Crystal record: Be2ScN2Cl (P-6m2)

The formula and the starting structure were drawn at random, so another structure may well be more stable.

PBE: plane-wave DFT (Quantum ESPRESSO), gave the structure
HSE06: hybrid DFT (VASP), at the PBE geometry
SevenNet-l3i5+D3(BJ): machine-learned potential, relaxed for itself
r2SCAN: meta-GGA DFT (GPAW), at the PBE geometry

Computing times, on virtual CPUs of a shared server
Method | k-points | One run
PBE (Quantum ESPRESSO) | 9×9×3 | 71 s on 1 CPU
r2SCAN (GPAW) | 9×9×3 | not given
HSE06 (VASP) | 5×5×2 | not given
SevenNet-l3i5+D3(BJ) | n/a | under 1 s on 1 CPU
One run is the wall time to compute the 6-atom cell from scratch, at fixed geometry with those k-points, plus any analysis of its bands, orbitals and charges, which differs between methods.

In r2SCAN, the conduction edge lies off the points of symmetry and was only roughly located, which at times puts the electron mass 10% or more off. In r2SCAN, the valence edge lies off the points of symmetry and was only roughly located, which at times puts the hole mass 10% or more off.

The crystal is hexagonal (P-6m2). Its primitive cell in JSON:
{"lattice_angstrom": [[3.0024, 0.0, 0.0], [-1.5012, 2.6002, 0.0], [0.0, 0.0, 8.1909]], "species": ["Be", "Be", "N", "N", "Cl", "Sc"], "fractional": [[0.0, 0.0, 0.2443], [0.0, 0.0, 0.7557], [0.3333, 0.6667, 0.3268], [0.3333, 0.6667, 0.6732], [0.0, 0.0, 0.0], [0.6667, 0.3333, 0.5]]}

At 0 K, PBE finds almost no stiffness against one strain.

Property | Method and value
Band gap (eV) | PBE gives 0.24, HSE06 gives 1.31, r2SCAN gives 0.60
Formation energy (eV/atom) | PBE gives −1.109, SevenNet-l3i5+D3(BJ) gives −1.263
Volume per atom (Å³) | PBE gives 10.66, SevenNet-l3i5+D3(BJ) gives 10.12
Bulk modulus (GPa) | SevenNet-l3i5+D3(BJ) gives 175
Harmonic-mean electron mass (m_e) | r2SCAN gives 1.208
Harmonic-mean hole mass (m_e) | r2SCAN gives 0.91
Highest TO phonon at Γ (cm⁻¹) | PBE gives 817, SevenNet-l3i5+D3(BJ) gives 781

G0W0@LDA in the program ABINIT has no result, as it failed a test of convergence.